Relaxed structures from a DFT study of an O vacancy near the interface of HfO2/SiO2 on Si(001)

They can include metastable forms and reference structures, such as a clean host or a free molecule. Learned potentials proposed many of the starting structures, and made any amorphous part.

A periodic cell (H8Hf66O259Si244, charge +1, net moment 1 μB), relaxed in HSE06:
577
Lattice="10.8885 10.8885 0 -10.8885 10.8885 0 1.0762 -0.3654 37.9438" pbc="T T T"
O -8.03 13.602 0.148
O 2.853 13.598 0.119
O -2.568 8.085 0.207
O -2.562 18.985 0.194
Si -1.432 9.243 0.287
Si -6.859 14.731 0.297
Si 4.03 14.722 0.27
Si -1.421 20.14 0.262
Si 1.602 1.716 0.433
Si 2.007 7.039 0.381
Si -6.781 9.372 0.42
Si 4.107 9.371 0.421
Si 1.602 12.595 0.406
Si 2.008 17.929 0.382
Si -3.688 6.949 0.507
Si -3.677 17.846 0.497
Si -1.71 3.555 0.614
Si -3.382 12.676 0.598
Si 7.508 12.661 0.574
Si -1.708 14.449 0.618
Si 0.249 19.028 1.546
Si 0.247 8.133 1.555
Si -8.05 10.929 1.62
Si 2.835 10.928 1.615
Si 5.673 13.656 1.646
Si 3.028 5.451 1.725
Si -5.253 8.181 1.745
Si 5.641 8.18 1.74
Si -2.407 10.89 1.725
Si 8.49 10.889 1.714
Si -5.216 13.666 1.669
Si 3.035 16.333 1.711
Si -2.572 5.367 1.803
Si 0.111 13.636 1.841
Si -2.568 16.264 1.801
Si 0.105 2.755 1.856
Si -1.099 6.779 2.998
Si -9.354 9.526 2.994
Si 1.533 9.526 2.996
Si -3.856 9.558 3.049
Si 7.038 9.56 3.041
Si -6.614 12.258 2.979
Si 4.275 12.257 2.97
Si -1.094 17.675 2.993
Si 1.56 4.15 3.07
Si -6.542 6.787 3.12
Si 4.348 6.794 3.123
Si 1.566 15.033 3.057
Si -1.1 1.282 3.187
Si -3.964 4.092 3.15
Si -1.095 12.172 3.186
Si -3.958 14.993 3.158
Si -2.536 2.699 4.428
Si 0.218 5.481 4.441
Si -7.971 8.182 4.374
Si -2.479 8.155 4.366
Si 2.919 8.186 4.38
Si -5.255 10.909 4.38
Si 5.638 10.91 4.374
Si -7.956 13.621 4.373
Si -2.531 13.591 4.426
Si 2.936 13.621 4.369
Si 0.223 16.37 4.429
Si -2.476 19.047 4.363
Si -5.239 5.458 4.527
Si -10.623 10.831 4.487
Si 0.265 10.831 4.491
Si -5.238 16.353 4.532
Si -6.6 9.536 5.75
Si -1.154 4.084 5.764
Si 4.257 4.077 5.792
Si -3.827 6.827 5.795
Si 1.574 6.841 5.772
Si -1.147 9.492 5.785
Si 4.294 9.541 5.751
Si -3.9 12.248 5.767
Si 6.988 12.247 5.77
Si -9.278 12.254 5.779
Si 1.615 12.256 5.778
Si -1.148 14.977 5.759
Si 4.258 14.965 5.792
Si -3.823 17.722 5.795
Si 1.576 17.73 5.767
Si -1.143 20.382 5.783
Si 0.219 2.724 7.12
Si 2.919 5.47 7.123
Si -5.222 8.188 7.123
Si 5.673 8.192 7.125
Si -7.931 10.902 7.148
Si -2.519 10.884 7.099
Si 2.963 10.907 7.149
Si 8.376 10.886 7.099
Si -5.243 13.616 7.125
Si 0.223 13.618 7.117
Si 5.647 13.617 7.128
Si 2.92 16.362 7.12
Si -2.489 5.445 7.154
Si 0.214 8.157 7.154
Si -2.485 16.337 7.15
Si 0.217 19.047 7.15
Si -1.165 1.363 8.464
Si -3.881 4.082 8.488
Si 1.568 4.112 8.473
Si -6.586 6.811 8.478
Si -1.139 6.806 8.523
Si 4.305 6.81 8.473
Si -9.31 9.529 8.488
Si -3.859 9.548 8.484
Si 1.581 9.53 8.481
Si 7.043 9.548 8.483
Si -6.568 12.266 8.505
Si -1.164 12.252 8.454
Si 4.325 12.269 8.511
Si -3.88 14.971 8.478
Si 1.569 15.01 8.471
Si -1.133 17.699 8.518
Si -2.529 2.712 9.845
Si 2.963 2.783 9.819
Si 5.66 5.449 9.84
Si -5.232 5.45 9.849
Si -7.927 8.184 9.847
Si 2.965 8.184 9.838
Si 0.179 10.873 9.803
Si 5.715 10.916 9.848
Si 11.068 10.874 9.817
Si -2.531 13.599 9.832
Si 2.964 13.685 9.816
Si 0.221 5.442 9.866
Si -2.519 8.181 9.857
Si 8.384 8.183 9.861
Si -5.191 10.914 9.853
Si 0.223 16.34 9.866
Si 1.572 12.278 11.039
Si 1.572 1.385 11.061
Si -1.19 4.093 11.183
Si 4.328 4.107 11.245
Si -3.896 6.827 11.204
Si 1.597 6.822 11.192
Si 7.005 6.82 11.193
Si -6.528 9.541 11.187
Si -1.177 9.546 11.233
Si 4.38 9.535 11.168
Si -1.192 14.982 11.165
Si 1.597 17.714 11.207
Si 9.719 9.545 11.253
Si -3.856 12.253 11.262
Si 7.038 12.251 11.274
Si 4.323 15.002 11.258
Si 2.998 10.992 12.349
Si 0.192 2.668 12.421
Si -7.914 10.981 12.396
Si 0.184 13.555 12.395
Si 0.227 8.182 12.537
Si -2.533 16.359 12.547
Si -2.538 5.48 12.552
Si 2.981 5.519 12.577
Si -5.203 8.191 12.622
Si 5.707 8.184 12.608
Si -5.198 13.629 12.635
Si 5.683 13.624 12.64
Si 2.975 16.414 12.599
Si 0.238 19.075 12.567
Si -2.552 10.857 12.666
Si 8.346 10.86 12.684
Si 1.548 4.063 13.696
Si 1.692 9.62 13.66
Si 1.542 14.926 13.684
Si -9.214 9.619 13.75
Si -1.146 6.841 13.907
Si -6.597 12.222 13.908
Si -1.101 12.233 13.879
Si 4.284 12.206 13.909
Si 9.801 12.227 13.911
Si -1.141 17.71 13.903
Si -3.869 4.138 13.992
Si -6.638 6.945 14.046
Si 4.28 6.915 14.012
Si -3.858 15.022 13.998
Si -3.872 9.494 14.13
Si 7.021 9.485 14.132
Si 0.056 5.208 15.043
Si 0.063 16.073 15.036
Si 2.643 2.543 15.056
Si 3.284 8.766 15.135
Si 0.564 11.077 15.065
Si 2.617 13.396 15.054
Si 0.574 0.214 15.163
Si -2.15 2.996 15.15
Si -7.59 8.819 15.229
Si -5.767 10.431 15.211
Si 5.099 10.395 15.198
Si -2.148 13.872 15.166
Si -5.025 5.78 15.281
Si 5.884 5.774 15.298
Si -2.64 7.861 15.448
Si 8.267 7.853 15.442
O 1.581 1.424 15.586
O -1.043 4.116 15.634
O 1.561 12.264 15.591
O -1.031 14.983 15.646
O -3.815 6.775 15.73
O 7.086 6.778 15.754
H 0.818 5.832 16.146
H 0.855 16.693 16.12
O 3.075 3.34 16.404
O 0.249 10.174 16.4
O 3.046 14.228 16.384
O -2.704 13.124 16.51
O 8.195 13.125 16.489
O 2.457 8.6 16.573
H 5.362 10.811 16.606
H -5.481 10.862 16.609
O 0.344 21.198 16.583
O 5.178 5.393 16.716
O -8.339 8.762 16.722
O 5.148 16.299 16.697
O -1.933 18.995 16.924
O -2.004 8.099 16.956
Si 1.247 9.337 17.379
Si 1.321 20.331 17.561
Si 2.609 3.424 17.948
Si 2.631 14.3 17.941
O 6.53 14.485 17.915
O -0.861 5.951 18.05
Si -2.979 13.64 18.014
Si 7.912 13.65 17.987
O -4.382 14.443 17.974
O -0.778 16.842 17.982
O 1.101 4.052 18.065
Si 5.345 4.665 18.136
O 1.119 14.908 18.11
Si 5.358 15.572 18.11
Si -1.104 7.542 18.191
O 0.339 8.261 18.163
Si -1.041 18.429 18.164
O 0.384 19.183 18.209
O -1.612 3.503 18.482
O 1.917 10.318 18.457
O 2.721 12.817 18.549
O -1.622 14.416 18.481
O 2.661 1.955 18.593
O 3.85 4.242 18.624
O 3.873 15.123 18.611
Si -0.342 15.425 18.645
Si -0.351 4.53 18.659
O -8.947 10.337 18.764
O 7.525 12.425 18.935
O -3.298 12.411 18.988
O -4.911 5.635 19.271
O 5.942 5.61 19.313
Si 2.056 11.623 19.376
O -1.824 7.86 19.644
Si -8.832 11.737 19.582
O -1.812 18.652 19.604
O 0.582 12.204 19.819
O 0.566 1.385 19.971
O -4.164 10.129 19.983
O 6.701 10.17 19.985
O -0.11 4.735 20.237
O -0.172 15.659 20.23
Si -3.296 11.48 20.289
Si 7.568 11.527 20.253
O 9.149 11.216 20.502
O -1.707 11.17 20.562
O 2.881 11.237 20.696
Si -4.418 5.278 20.773
Si -4.546 16.134 20.84
O -7.96 11.599 20.932
Si -0.413 11.974 21.044
Si -0.488 1.099 21.139
O -2.971 4.639 21.051
O -3.095 15.493 21.123
Si -1.672 8.092 21.24
Si -1.618 18.898 21.194
Hf 6.055 8.847 21.26
Hf -4.881 8.857 21.281
O 6.32 6.731 21.527
O -4.435 6.756 21.462
O -5.664 15.128 21.476
O 5.411 15.152 21.456
O 7.084 12.258 21.61
O -0.456 19.856 21.586
O 3.341 5.972 21.744
O -0.55 9.081 21.695
O -3.807 12.151 21.654
O 3.238 13.775 21.845
Hf -1.2 15.419 21.823
O 3.212 16.514 21.815
Hf -1.116 4.547 21.854
O -6.697 8.166 21.92
O -0.839 13.333 21.897
O -0.878 2.464 22.022
O 4.176 8.475 22.016
O 7.911 8.556 21.977
O -1.53 6.68 22.072
O -3.032 8.653 22.058
O -1.534 17.504 22.081
O 1.573 7.81 22.246
Si 3.99 15.125 22.165
O 1.614 18.597 22.175
O 2.805 3.316 22.284
Si 3.864 4.526 22.272
O 0.459 11.297 22.276
O 0.222 0.316 22.372
Si 3.047 18.014 22.399
Si 3.062 7.379 22.473
Hf 2.685 11.937 22.538
O -5.492 10.303 22.559
O 5.858 10.174 22.695
Hf -7.763 12.026 22.86
Hf 0.746 20.154 23.125
O 0.405 4.921 23.233
Hf 0.671 9.308 23.212
O 0.342 15.782 23.202
Hf -3.292 6.758 23.318
Hf 7.571 6.758 23.321
O -8.248 10.007 23.32
O 2.541 10.02 23.465
Hf 7.049 11.711 23.491
Hf -4.375 11.824 23.529
O -6.015 12.909 23.588
O 1.444 13.112 23.568
O 1.566 1.893 23.796
O -4.459 5.178 23.791
O -4.463 16.044 23.767
O 3.795 4.795 23.915
O -2.047 4.999 23.915
O 3.879 15.197 23.87
Hf -0.465 1.501 24.028
Hf -0.493 12.623 23.968
O -2.53 13.018 23.992
O -2.081 15.847 23.953
O -5.012 7.684 24.075
Hf -6.422 9.226 24.108
Hf 4.514 9.49 24.087
O 4.035 11.839 24.088
O 3.36 17.994 24.069
O 3.387 7.432 24.152
O 5.932 7.77 24.169
Hf 1.851 3.892 24.252
O 6.127 13.333 24.259
Hf 1.786 14.935 24.33
O 8.526 13.002 24.442
O -0.239 10.788 24.712
O 0.602 18.743 24.659
Hf -0.45 6.112 24.788
O -2.14 7.519 24.804
O 0.543 7.963 24.776
O 10.707 10.562 24.808
Hf -0.531 17.009 24.756
O -2.144 18.409 24.808
O -4.684 10.199 24.868
Hf 7.48 14.673 24.943
Hf 5.059 6.06 25.006
Hf -3.446 14.619 24.976
Hf 5.027 16.863 24.999
O 6.178 10.56 25.162
O -7.193 11.351 25.167
O 0.139 3.159 25.333
O 0.061 14.025 25.349
O 1.416 5.658 25.539
Hf 4.461 13.277 25.453
O -4.34 12.601 25.57
O 1.28 16.442 25.587
O 2.642 13.96 25.919
O -5.337 14.988 25.853
O 2.729 3.077 25.958
Hf 2.196 7.494 26.021
O -7.213 8.793 25.984
Hf -6.313 13.139 26.019
O 5.554 15.005 26.019
Hf 2.135 18.255 26.05
O 3.766 9.24 26.067
O 6.788 6.13 26.289
O -4.208 6.349 26.308
O -2.225 9.792 26.503
O 3.712 16.923 26.521
O -1.169 5.985 26.627
O 3.819 6.289 26.584
O -1.155 16.853 26.628
O 8.48 9.769 26.726
Hf -4.062 10.662 26.726
Hf 8.295 7.536 26.815
Hf -2.599 7.651 26.793
Hf 10.437 10.397 26.824
Hf -0.306 10.466 26.773
O 1.439 0.777 26.929
O -3.026 3.711 26.925
Hf -7.892 10.467 26.913
O 1.618 11.691 26.906
O -2.917 14.559 26.893
O 1.237 20.007 26.914
O 1.337 9.181 27.024
Hf 6.561 10.399 27.077
O 4.659 12.026 27.079
O 9.915 12.329 27.058
O -0.876 12.355 27.084
Hf 0.909 2.695 27.164
Hf 0.94 13.607 27.221
Hf 3.103 10.52 27.428
O -6.09 11.529 27.42
O 6.51 8.439 27.532
O -4.341 8.85 27.593
Hf -4.402 15.645 27.833
Hf -4.41 5.022 27.862
O 1.914 6.985 28.128
O -0.969 7.913 28.052
O -5.884 14.093 28.064
O 1.932 17.824 28.103
O -0.937 18.783 28.056
O -0.56 3.891 28.224
O -3.549 11.929 28.221
O 7.122 12.02 28.18
O -0.523 14.792 28.249
O 2.226 3.77 28.346
Hf 8.819 13.384 28.328
Hf -2.023 13.359 28.389
O 2.232 14.686 28.375
Hf 3.198 5.506 28.455
O 4.842 14.746 28.506
Hf 3.346 16.415 28.542
O -2.917 6.212 28.563
O -2.932 16.979 28.578
Hf -1.004 5.826 28.767
O -5.715 6.478 28.842
O 4.994 10.04 28.821
Hf -0.987 16.721 28.791
O 5.15 6.101 28.899
O -8.117 9.688 28.889
O 10.586 10.31 28.907
O -0.35 10.355 28.857
Hf 0.808 19.392 29.004
Hf 0.671 8.507 29.067
Hf 5.57 13.041 29.078
O 2.447 9.785 29.227
Hf 5.724 8.007 29.328
Hf -5.245 12.568 29.262
O 0.885 1.869 29.416
Hf -5.117 8.371 29.427
O 0.932 12.735 29.377
O -3.637 14.293 29.411
O 7.249 14.393 29.39
O -5.472 10.473 29.79
O 3.817 12.304 29.783
O -7.181 12.351 29.891
O 0.113 6.857 30.139
O 0.161 17.804 30.132
Hf 2.351 2.926 30.23
O 9.188 12.744 30.231
Hf 2.354 13.828 30.226
O 7.323 8.248 30.327
O -1.637 12.757 30.288
O 2.921 5.075 30.366
O -3.525 8.189 30.434
O 2.904 15.962 30.421
Hf -7.346 10.335 30.564
Hf 3.701 10.349 30.573
Hf -0.049 11.359 30.605
Hf 10.852 11.369 30.596
O -1.381 4.615 30.782
O -1.373 15.522 30.774
O -6.506 8.462 30.914
O 4.55 8.54 30.915
O 0.909 20.238 30.908
O 0.561 9.318 30.97
O 5.816 13.374 31.176
O -5.077 13.381 31.252
Hf -2.995 14.113 31.409
Hf 7.904 14.115 31.388
O 1.978 11.68 31.544
O 1.933 0.828 31.63
O 1.046 14.542 31.649
O 1.05 3.672 31.66
Si 7.686 8.42 31.893
Si -0.328 4.452 31.987
Si -3.213 8.372 32.004
Si -0.321 15.352 31.977
O 3.48 3.361 32.088
O -3.852 4.898 32.097
O 3.482 14.196 32.077
O -3.825 15.804 32.086
Hf 0.263 18.725 32.148
O -1.732 18.774 32.136
O 2.398 7.195 32.226
Hf 0.177 7.8 32.218
O -1.795 7.729 32.298
O 7.413 9.968 32.264
O 9.83 11.006 32.283
O -1.013 11.079 32.346
O 2.385 18.066 32.277
O -3.39 9.926 32.363
Hf 2.492 5.162 32.458
Si 4.829 13.429 32.485
Si -6.081 13.465 32.538
Hf 2.51 16.048 32.489
O -3.139 12.582 32.639
O 7.742 12.589 32.623
O 0.342 16.665 32.624
O 0.34 5.756 32.652
O 6.521 7.578 32.739
O -7.702 9.814 32.729
O 3.172 9.789 32.652
O -4.448 7.572 32.798
O 4.273 11.906 32.756
Si 8.356 11.136 32.918
O -6.655 11.984 32.904
O 4.741 5.949 32.958
Hf -6.843 7.93 32.979
Hf 4.039 7.907 32.991
Si -2.494 11.149 32.969
Si -8.163 11.34 33.026
Si 2.731 11.32 32.961
O 4.699 16.793 32.965
O -1.126 3.536 33.089
Si -4.542 5.908 33.119
Si 6.393 5.936 33.104
O -1.123 14.444 33.087
O 5.426 14.112 33.827
O -5.48 14.184 33.866
O 0.275 19.583 33.93
O 0.257 8.694 33.969
O 1.902 0.76 34.339
O 1.93 11.651 34.276
O 2.447 5.214 34.412
O 2.425 16.07 34.444
O -3.726 5.812 34.524
O 8.204 10.924 34.532
O -3.697 16.722 34.514
O -2.658 10.959 34.583
Si -0.912 14.299 34.75
Si -0.921 3.396 34.755
O 3.391 7.621 34.826
O 3.411 18.482 34.828
O 0.607 2.86 35.1
O 0.612 13.728 35.08
O -1.633 18.33 35.245
O 3.464 2.521 35.344
O -1.293 4.868 35.291
O -1.648 7.422 35.278
O 8.78 13.342 35.259
O -2.113 13.385 35.275
O 3.479 13.375 35.3
O -1.256 15.778 35.286
Si -0.163 8.108 35.406
Si 1.949 12.804 35.439
Si 5.101 13.637 35.376
Si -5.801 13.674 35.4
Si -0.144 19.012 35.371
Si 1.941 1.93 35.473
Si -2.431 6.023 35.5
Si 2.429 6.445 35.456
O 6.182 12.415 35.534
O -4.71 12.457 35.546
Si -2.401 16.929 35.488
Si 2.434 17.328 35.459
Si -3.101 12.131 35.598
Si 7.793 12.088 35.575
O 0.92 6.955 35.733
O 0.93 17.861 35.727
O -0.094 9.193 36.632
O -5.473 14.685 36.633
O 5.422 14.659 36.599
O -0.089 20.093 36.607
O 1.863 1.237 36.929
O 2.863 5.888 36.913
O 1.878 12.101 36.89
O 2.854 16.773 36.922
O -3.046 5.965 36.996
O -3.023 16.866 36.982
H 5.824 9.574 37.148
O 8.146 11.638 37.07
O -2.756 11.677 37.093
H -0.162 3.618 37.225
H -5.061 9.576 37.15
H -0.17 14.497 37.221
O -6.79 7.877 37.89
O 4.096 7.877 37.889
